Relaxed structures: P21/c NdSe2(10-2) on Pnma BaCu2Se2(001)

1 cell of NdSe2(10-2) on 2 of BaCu2Se2(001), with [010] along [010]; the film is strained by +0.5% and −0.2% in the plane and +0.1% along its normal. The learned potential PET-MAD placed the film on the substrate, for up to three pairs of terminations. DFT then relaxed up to 6 Å on each side of the interface, with the rest of the substrate held and the rest of the film rigid, and the same atoms of each slab alone.

The interface (20 Ba, 40 Cu, 24 Nd and 88 Se atoms), relaxed in r2SCAN+rVV10:
172
Lattice="4.1754 0 0 0 19.0213 0 0 0 64" pbc="T T F"
Se 3.129 9.407 7.564
Se 3.129 18.917 7.564
Ba 1.041 2.258 7.79
Ba 1.041 11.768 7.79
Se 3.132 4.642 9.146
Ba 1.041 7.338 9.06
Se 3.132 14.152 9.146
Ba 1.041 16.849 9.06
Cu 3.133 0.481 9.898
Cu 3.133 9.992 9.898
Cu 1.044 4.056 10.554
Cu 1.044 13.567 10.554
Se 1.045 1.542 10.715
Se 1.045 11.053 10.715
Cu 3.132 5.466 11.5
Se 3.132 7.985 11.455
Cu 3.132 14.977 11.5
Se 3.132 17.495 11.455
Cu 1.047 8.923 12.294
Cu 1.047 18.434 12.294
Se 1.044 4.961 12.875
Se 1.044 14.472 12.875
Ba 3.131 2.296 12.96
Ba 3.131 11.807 12.96
Ba 3.131 7.051 14.523
Ba 3.131 16.562 14.523
Se 1.044 0.206 14.607
Se 1.044 9.717 14.607
Cu 1.044 4.232 15.232
Cu 1.044 13.743 15.232
Cu 3.131 0.739 15.963
Se 3.131 3.241 16.009
Cu 3.131 10.25 15.963
Se 3.131 12.752 16.009
Se 1.044 6.269 16.849
Se 1.044 15.78 16.849
Cu 1.044 8.771 16.895
Cu 1.044 18.282 16.895
Cu 3.131 5.279 17.626
Cu 3.131 14.789 17.626
Ba 1.044 2.459 18.335
Se 3.131 9.305 18.251
Ba 1.044 11.97 18.335
Se 3.131 18.815 18.251
Ba 1.044 7.215 19.898
Ba 1.044 16.725 19.898
Se 3.131 4.549 19.983
Se 3.131 14.06 19.983
Cu 3.131 0.523 20.608
Cu 3.131 10.034 20.608
Cu 1.044 4.016 21.339
Cu 1.044 13.527 21.339
Se 1.044 1.514 21.384
Se 1.044 11.025 21.384
Se 3.131 7.997 22.225
Se 3.131 17.507 22.225
Cu 3.131 5.495 22.271
Cu 3.131 15.005 22.271
Cu 1.044 8.987 23.002
Cu 1.044 18.498 23.002
Se 1.044 4.961 23.627
Se 1.044 14.472 23.627
Ba 3.131 2.296 23.711
Ba 3.131 11.807 23.711
Ba 3.131 7.051 25.274
Ba 3.131 16.562 25.274
Se 1.044 0.206 25.359
Se 1.044 9.717 25.359
Cu 1.044 4.232 25.983
Cu 1.044 13.743 25.983
Cu 3.131 0.739 26.715
Cu 3.131 10.25 26.715
Se 3.131 3.241 26.76
Se 3.131 12.752 26.76
Se 1.044 6.269 27.601
Cu 1.044 8.771 27.647
Se 1.044 15.78 27.601
Cu 1.044 18.282 27.647
Cu 3.131 5.279 28.378
Cu 3.131 14.789 28.378
Se 3.154 9.221 28.938
Se 3.108 18.732 28.938
Ba 1.033 2.501 29.011
Ba 1.054 12.012 29.012
Se 3.165 4.55 30.76
Ba 1.079 7.212 30.833
Se 3.094 14.06 30.76
Ba 1.005 16.722 30.833
Cu 2.982 0.731 31.067
Cu 3.278 10.242 31.066
Se 0.86 1.427 31.98
Se 1.224 10.937 31.981
Cu 1.133 3.884 32.114
Cu 0.949 13.393 32.114
Cu 3.258 4.95 33.237
Cu 4.094 9.427 33.201
Cu 2.997 14.46 33.238
Cu 2.163 18.938 33.202
Se 3.076 7.411 33.581
Se 3.179 16.921 33.581
Se 1.157 4.485 34.505
Se 0.922 13.996 34.505
Se 1.444 0.908 35.182
Se 0.633 10.419 35.183
Nd 1.094 7.339 35.812
Nd 0.985 16.85 35.812
Nd 3.313 2.96 36.12
Nd 2.941 12.471 36.12
Se 3.365 9.441 36.95
Se 2.889 18.952 36.95
Se 3.147 5.701 37.365
Se 3.106 15.212 37.366
Se 1.043 2.744 38.357
Se 1.034 12.255 38.358
Se 1.315 8.472 38.873
Se 0.762 17.983 38.872
Nd 0.904 5.469 39.665
Nd 1.171 14.98 39.664
Nd 3.017 1.092 39.831
Nd 3.237 10.603 39.832
Se 2.835 7.56 40.628
Se 3.416 17.073 40.627
Se 3.09 3.844 41.19
Se 3.159 13.354 41.19
Se 1.075 0.792 42.082
Se 1.005 10.302 42.082
Se 0.756 6.588 42.642
Se 1.324 16.098 42.64
Nd 1.145 3.545 43.442
Nd 0.926 13.054 43.442
Nd 3.017 8.736 43.603
Nd 3.237 18.247 43.604
Se 3.416 5.695 44.4
Se 2.835 15.203 44.401
Se 3.159 1.977 44.962
Se 3.09 11.487 44.963
Se 1.075 8.436 45.855
Se 1.005 17.946 45.855
Se 1.324 4.72 46.413
Se 0.756 14.232 46.414
Nd 0.926 1.677 47.214
Nd 1.145 11.188 47.214
Nd 3.237 6.869 47.377
Nd 3.017 16.38 47.376
Se 2.835 3.826 48.173
Se 3.416 13.339 48.172
Se 3.09 0.109 48.735
Se 3.159 9.62 48.735
Se 1.005 6.568 49.627
Se 1.075 16.08 49.627
Se 0.756 2.854 50.187
Se 1.324 12.364 50.185
Nd 0.926 9.32 50.987
Nd 1.145 18.832 50.987
Nd 3.017 5.002 51.148
Nd 3.237 14.513 51.149
Se 3.447 1.946 51.979
Se 2.805 11.456 51.977
Se 3.101 7.753 52.598
Se 3.151 17.264 52.598
Se 1.101 4.707 53.381
Se 0.98 14.217 53.381
Se 1.254 1.021 54.184
Se 0.826 10.533 54.181
Nd 3.242 3.189 54.905
Nd 3.013 12.698 54.906
Nd 1.17 7.363 54.957
Nd 0.905 16.872 54.958
Se 2.476 0.275 56.109
Se 3.786 9.79 56.107
Se 3.229 5.765 56.303
Se 3.019 15.272 56.303

The strained slab of P21/c NdSe2(10-2) alone (24 Nd and 48 Se atoms), relaxed in r2SCAN+rVV10:
72
Lattice="4.1754 0 0 0 19.0213 0 0 0 35.84" pbc="T T F"
Se 1.096 4.628 7.175
Se 0.972 14.139 7.175
Se 1.647 0.615 7.312
Se 0.422 10.128 7.314
Nd 3.216 3.027 8.47
Nd 3.027 12.538 8.47
Nd 1.119 7.19 8.593
Nd 0.95 16.701 8.592
Se 3.327 9.34 9.202
Se 2.918 18.851 9.201
Se 3.156 5.637 10.032
Se 3.087 15.148 10.032
Se 1.007 2.652 10.811
Se 1.062 12.163 10.812
Se 1.324 8.46 11.39
Se 0.745 17.971 11.389
Nd 0.933 5.397 12.228
Nd 1.133 14.908 12.228
Nd 3.013 1.066 12.347
Nd 3.233 10.577 12.348
Se 2.83 7.534 13.144
Se 3.412 17.047 13.144
Se 3.086 3.817 13.706
Se 3.155 13.328 13.706
Se 1.07 0.766 14.598
Se 1 10.276 14.598
Se 0.752 6.562 15.158
Se 1.319 16.072 15.156
Nd 1.141 3.519 15.958
Nd 0.922 13.028 15.958
Nd 3.013 8.71 16.119
Nd 3.233 18.221 16.12
Se 3.412 5.669 16.916
Se 2.83 15.177 16.917
Se 3.155 1.95 17.478
Se 3.086 11.461 17.479
Se 1.07 8.41 18.371
Se 1 17.92 18.371
Se 1.319 4.694 18.928
Se 0.752 14.205 18.93
Nd 0.922 1.651 19.73
Nd 1.141 11.162 19.73
Nd 3.233 6.843 19.892
Nd 3.013 16.353 19.892
Se 2.83 3.799 20.689
Se 3.412 13.312 20.688
Se 3.086 0.083 21.251
Se 3.155 9.594 21.251
Se 1 6.542 22.143
Se 1.07 16.053 22.143
Se 0.752 2.828 22.703
Se 1.319 12.338 22.701
Nd 0.922 9.294 23.503
Nd 1.141 18.806 23.503
Nd 3.013 4.976 23.664
Nd 3.233 14.486 23.665
Se 3.443 1.919 24.495
Se 2.8 11.43 24.493
Se 3.097 7.727 25.114
Se 3.147 17.238 25.114
Se 1.097 4.681 25.897
Se 0.975 14.191 25.897
Se 1.249 0.994 26.7
Se 0.822 10.507 26.697
Nd 3.238 3.163 27.421
Nd 3.008 12.671 27.422
Nd 1.166 7.337 27.473
Nd 0.901 16.845 27.474
Se 2.471 0.249 28.625
Se 3.782 9.764 28.623
Se 3.225 5.739 28.819
Se 3.015 15.246 28.819

The interface (20 Ba, 40 Cu, 24 Nd and 88 Se atoms), relaxed in r2SCAN+rVV10:
172
Lattice="4.1754 0 0 0 19.0213 0 0 0 64" pbc="T T F"
Se 1.049 6.055 7.465
Se 1.049 15.566 7.465
Cu 1.041 8.428 7.959
Cu 1.041 17.939 7.959
Cu 3.136 5.602 8.432
Cu 3.136 15.113 8.432
Se 3.13 -0.001 8.715
Se 3.13 9.509 8.715
Ba 1.042 2.58 8.966
Ba 1.042 12.091 8.966
Ba 1.044 7.178 10.64
Ba 1.044 16.689 10.64
Se 3.135 4.534 10.658
Se 3.135 14.045 10.658
Cu 3.132 0.508 11.106
Cu 3.132 10.018 11.106
Se 1.044 1.477 11.983
Cu 1.046 3.968 11.992
Se 1.044 10.987 11.983
Cu 1.046 13.478 11.992
Cu 3.131 5.495 12.906
Se 3.131 7.997 12.86
Cu 3.131 15.005 12.906
Se 3.131 17.507 12.86
Cu 1.044 8.987 13.637
Cu 1.044 18.498 13.637
Ba 3.131 2.296 14.347
Se 1.044 4.961 14.262
Ba 3.131 11.807 14.347
Se 1.044 14.472 14.262
Ba 3.131 7.051 15.909
Ba 3.131 16.562 15.909
Se 1.044 0.206 15.994
Se 1.044 9.717 15.994
Cu 1.044 4.232 16.619
Cu 1.044 13.743 16.619
Cu 3.131 0.739 17.35
Cu 3.131 10.25 17.35
Se 3.131 3.241 17.396
Se 3.131 12.752 17.396
Se 1.044 6.269 18.236
Se 1.044 15.78 18.236
Cu 1.044 8.771 18.282
Cu 1.044 18.282 18.282
Cu 3.131 5.279 19.013
Cu 3.131 14.789 19.013
Se 3.131 9.305 19.638
Se 3.131 18.815 19.638
Ba 1.044 2.459 19.722
Ba 1.044 11.97 19.722
Ba 1.044 7.215 21.285
Ba 1.044 16.725 21.285
Se 3.131 4.549 21.37
Se 3.131 14.06 21.37
Cu 3.131 0.523 21.994
Cu 3.131 10.034 21.994
Cu 1.044 4.016 22.726
Cu 1.044 13.527 22.726
Se 1.044 1.514 22.771
Se 1.044 11.025 22.771
Se 3.131 7.997 23.612
Se 3.131 17.507 23.612
Cu 3.131 5.495 23.658
Cu 3.131 15.005 23.658
Cu 1.044 8.987 24.389
Cu 1.044 18.498 24.389
Se 1.044 4.961 25.014
Se 1.044 14.472 25.014
Ba 3.131 2.296 25.098
Ba 3.131 11.807 25.098
Se 1.044 0.206 26.746
Ba 3.131 7.051 26.661
Se 1.044 9.717 26.746
Ba 3.131 16.562 26.661
Cu 1.044 4.232 27.37
Cu 1.044 13.743 27.37
Cu 3.131 0.739 28.102
Se 3.131 3.241 28.147
Cu 3.131 10.25 28.102
Se 3.131 12.752 28.147
Se 0.991 6.317 28.972
Se 1.099 15.827 28.972
Cu 1.037 8.809 29.053
Cu 1.055 18.319 29.053
Cu 3.067 5.294 29.708
Cu 3.199 14.805 29.708
Ba 1.022 2.489 30.488
Se 3.119 9.348 30.461
Ba 1.068 12 30.489
Se 3.148 18.859 30.461
Se 3.014 4.627 32.008
Se 3.254 14.138 32.008
Ba 1.014 7.239 32.056
Ba 1.079 16.75 32.056
Cu 3.159 0.481 32.9
Cu 3.11 9.992 32.9
Cu 1.017 4.057 33.321
Cu 1.073 13.569 33.325
Se 1.078 1.544 33.641
Se 1.016 11.055 33.642
Se 3.166 7.99 34.546
Se 3.104 17.5 34.546
Se 3.651 4.398 35.138
Se 2.62 13.907 35.138
Nd 3.081 1.345 35.918
Nd 3.19 10.856 35.919
Nd 1.187 6.54 36.215
Nd 0.91 16.05 36.215
Se 0.873 3.488 36.976
Se 1.223 12.999 36.977
Se 1.053 9.264 37.484
Se 1.043 18.774 37.484
Se 3.127 6.299 38.436
Se 3.145 15.81 38.436
Se 2.861 2.534 38.962
Se 3.41 12.044 38.963
Nd 3.006 9.029 39.751
Nd 3.264 18.541 39.75
Nd 0.939 4.66 39.912
Nd 1.159 14.171 39.913
Se 1.338 1.619 40.709
Se 0.757 11.128 40.709
Se 1.012 7.411 41.271
Se 1.081 16.922 41.271
Se 3.172 4.36 42.163
Se 3.102 13.87 42.163
Se 3.421 0.645 42.721
Se 2.854 10.156 42.723
Nd 3.243 7.113 43.523
Nd 3.023 16.622 43.523
Nd 1.159 2.793 43.685
Nd 0.939 12.304 43.684
Se 1.338 9.263 44.481
Se 0.757 18.771 44.482
Se 1.081 5.544 45.043
Se 1.012 15.055 45.044
Se 3.102 2.492 45.936
Se 3.172 12.004 45.936
Se 3.421 8.288 46.494
Se 2.854 17.799 46.495
Nd 3.023 5.245 47.295
Nd 3.243 14.756 47.295
Nd 0.939 0.926 47.457
Nd 1.159 10.437 47.458
Se 0.757 7.393 48.254
Se 1.338 16.907 48.253
Se 1.012 3.677 48.816
Se 1.081 13.188 48.816
Se 3.172 0.626 49.708
Se 3.102 10.136 49.708
Se 2.854 6.422 50.267
Se 3.421 15.932 50.266
Nd 3.243 3.379 51.068
Nd 3.023 12.888 51.068
Nd 0.939 8.57 51.229
Nd 1.159 18.08 51.23
Se 1.369 5.514 52.06
Se 0.727 15.024 52.058
Se 1.073 1.811 52.679
Se 1.023 11.321 52.679
Se 3.199 8.275 53.462
Se 3.077 17.785 53.462
Se 3.351 4.588 54.265
Se 2.924 14.101 54.262
Nd 3.002 1.418 55.039
Nd 1.164 6.757 54.986
Nd 3.267 10.931 55.038
Nd 0.934 16.265 54.987
Se 0.398 3.843 56.191
Se 1.708 13.357 56.188
Se 1.151 9.333 56.384
Se 0.941 18.84 56.384

The interface (20 Ba, 40 Cu, 24 Nd and 88 Se atoms), relaxed in r2SCAN+rVV10:
172
Lattice="4.1754 0 0 0 19.0213 0 0 0 64" pbc="T T F"
Se 3.151 3.125 7.187
Se 3.151 12.636 7.187
Cu 1.068 4.253 7.374
Cu 1.068 13.764 7.374
Cu 3.134 1.033 8.013
Cu 3.134 10.544 8.013
Se 1.038 6.386 8.372
Se 1.038 15.896 8.372
Cu 1.047 8.759 8.803
Cu 1.047 18.27 8.803
Cu 3.126 5.445 9.06
Cu 3.126 14.955 9.06
Se 3.133 9.28 9.893
Se 3.133 18.791 9.893
Ba 1.046 2.587 9.997
Ba 1.046 12.098 9.997
Ba 1.043 7.135 11.546
Ba 1.043 16.646 11.546
Se 3.132 4.588 11.557
Se 3.132 14.099 11.557
Cu 3.131 0.523 12.215
Cu 3.131 10.034 12.215
Cu 1.044 4.016 12.946
Cu 1.044 13.527 12.946
Se 1.044 1.514 12.992
Se 1.044 11.025 12.992
Se 3.131 7.997 13.833
Se 3.131 17.507 13.833
Cu 3.131 5.495 13.878
Cu 3.131 15.005 13.878
Cu 1.044 8.987 14.61
Cu 1.044 18.498 14.61
Se 1.044 4.961 15.234
Se 1.044 14.472 15.234
Ba 3.131 2.296 15.319
Ba 3.131 11.807 15.319
Ba 3.131 7.051 16.882
Ba 3.131 16.562 16.882
Se 1.044 0.206 16.966
Se 1.044 9.717 16.966
Cu 1.044 4.232 17.591
Cu 1.044 13.743 17.591
Cu 3.131 0.739 18.322
Cu 3.131 10.25 18.322
Se 3.131 3.241 18.368
Se 3.131 12.752 18.368
Se 1.044 6.269 19.208
Se 1.044 15.78 19.208
Cu 1.044 8.771 19.254
Cu 1.044 18.282 19.254
Cu 3.131 5.279 19.985
Cu 3.131 14.789 19.985
Se 3.131 9.305 20.61
Se 3.131 18.815 20.61
Ba 1.044 2.459 20.695
Ba 1.044 11.97 20.695
Se 3.131 4.549 22.342
Ba 1.044 7.215 22.258
Se 3.131 14.06 22.342
Ba 1.044 16.725 22.258
Cu 3.131 0.523 22.967
Cu 3.131 10.034 22.967
Se 1.044 1.514 23.744
Cu 1.044 4.016 23.698
Se 1.044 11.025 23.744
Cu 1.044 13.527 23.698
Cu 3.131 5.495 24.63
Se 3.131 7.997 24.584
Cu 3.131 15.005 24.63
Se 3.131 17.507 24.584
Cu 1.044 8.987 25.361
Cu 1.044 18.498 25.361
Se 1.044 4.961 25.986
Se 1.044 14.472 25.986
Ba 3.131 2.296 26.07
Ba 3.131 11.807 26.07
Ba 3.118 7.083 27.623
Ba 3.153 16.593 27.623
Se 1.048 0.24 27.682
Se 1.045 9.751 27.682
Cu 1.033 4.195 28.366
Cu 1.062 13.705 28.367
Cu 3.134 0.734 29.092
Cu 3.135 10.245 29.093
Se 3.119 3.224 29.183
Se 3.151 12.735 29.184
Se 1.018 6.278 29.886
Se 1.082 15.788 29.887
Cu 1.042 8.841 29.968
Cu 1.057 18.351 29.968
Cu 3.099 5.253 30.738
Cu 3.178 14.764 30.74
Se 3.134 9.391 31.351
Se 3.147 18.903 31.35
Ba 1.002 2.517 31.687
Ba 1.101 12.027 31.691
Ba 0.996 7.213 32.804
Ba 1.123 16.725 32.805
Se 3.062 4.662 33.13
Se 3.22 14.175 33.133
Se 3.813 1.702 35.085
Se 2.501 11.198 35.078
Se 3.071 7.732 35.154
Se 3.235 17.249 35.154
Nd 3.058 4.904 36.14
Nd 3.258 14.421 36.14
Nd 0.924 9.24 36.538
Nd 1.208 18.754 36.539
Se 0.865 2.799 36.891
Se 1.28 12.309 36.878
Se 1.029 6.438 37.764
Se 1.11 15.951 37.765
Se 3.154 9.491 38.721
Se 3.159 19.001 38.721
Se 2.83 3.682 39.157
Se 3.485 13.193 39.156
Nd 3.273 6.707 40.001
Nd 3.039 16.217 40.002
Nd 0.96 1.576 40.16
Nd 1.18 11.086 40.161
Se 1.359 4.617 40.957
Se 0.778 14.13 40.958
Se 1.102 8.335 41.52
Se 1.033 17.846 41.52
Se 3.193 1.876 42.412
Se 3.123 11.387 42.412
Se 3.442 5.591 42.97
Se 2.874 15.102 42.971
Nd 3.044 8.635 43.772
Nd 3.264 18.145 43.772
Nd 1.18 3.443 43.934
Nd 0.96 12.954 43.933
Se 0.778 6.486 44.73
Se 1.359 15.995 44.73
Se 1.102 0.692 45.292
Se 1.033 10.203 45.292
Se 3.123 3.744 46.184
Se 3.193 13.254 46.184
Se 2.874 7.458 46.744
Se 3.442 16.969 46.742
Nd 3.044 0.992 47.544
Nd 3.264 10.501 47.544
Nd 0.96 5.31 47.705
Nd 1.18 14.821 47.706
Se 1.359 8.351 48.502
Se 0.778 17.864 48.503
Se 1.033 2.559 49.065
Se 1.102 12.069 49.065
Se 3.193 5.61 49.957
Se 3.123 15.122 49.957
Se 3.442 9.326 50.515
Se 2.874 18.836 50.516
Nd 3.264 2.858 51.316
Nd 3.044 12.369 51.316
Nd 1.18 7.177 51.479
Nd 0.96 16.688 51.478
Se 1.39 0.723 52.308
Se 0.748 10.233 52.307
Se 1.094 4.426 52.928
Se 1.044 13.936 52.928
Se 3.098 7.472 53.71
Se 3.219 16.983 53.71
Se 3.372 1.648 54.514
Se 2.945 11.156 54.511
Nd 0.955 8.992 55.235
Nd 1.185 18.5 55.234
Nd 3.023 4.818 55.288
Nd 3.288 14.327 55.287
Se 0.419 2.393 56.439
Se 1.729 11.9 56.436
Se 0.962 6.417 56.633
Se 1.172 15.925 56.633
